Relaxed structures from a DFT study of a free-standing 1.42 nm thick (111) film of Ag (Fm-3m); 6 atomic layers

They can include metastable forms, forms that only their symmetry keeps from distorting, and reference structures, such as a clean host or a free molecule. Many lattices were held, and may come from another functional.

A film (6 Ag atoms), relaxed in PBEsol:
6
Lattice="2.9027 0 0 1.4514 2.5138 0 0 0 26.9" pbc="T T F"
Ag 2.903 1.676 7.715
Ag 1.451 0.838 10.005
Ag 0 0 12.301
Ag 2.903 1.676 14.599
Ag 1.451 0.838 16.895
Ag 0 0 19.185

A film (6 Ag atoms), relaxed in r2SCAN:
6
Lattice="2.9027 0 0 1.4514 2.5138 0 0 0 26.9" pbc="T T F"
Ag 2.903 1.676 7.567
Ag 1.451 0.838 9.922
Ag 0 0 12.275
Ag 2.903 1.676 14.625
Ag 1.451 0.838 16.978
Ag 0 0 19.333
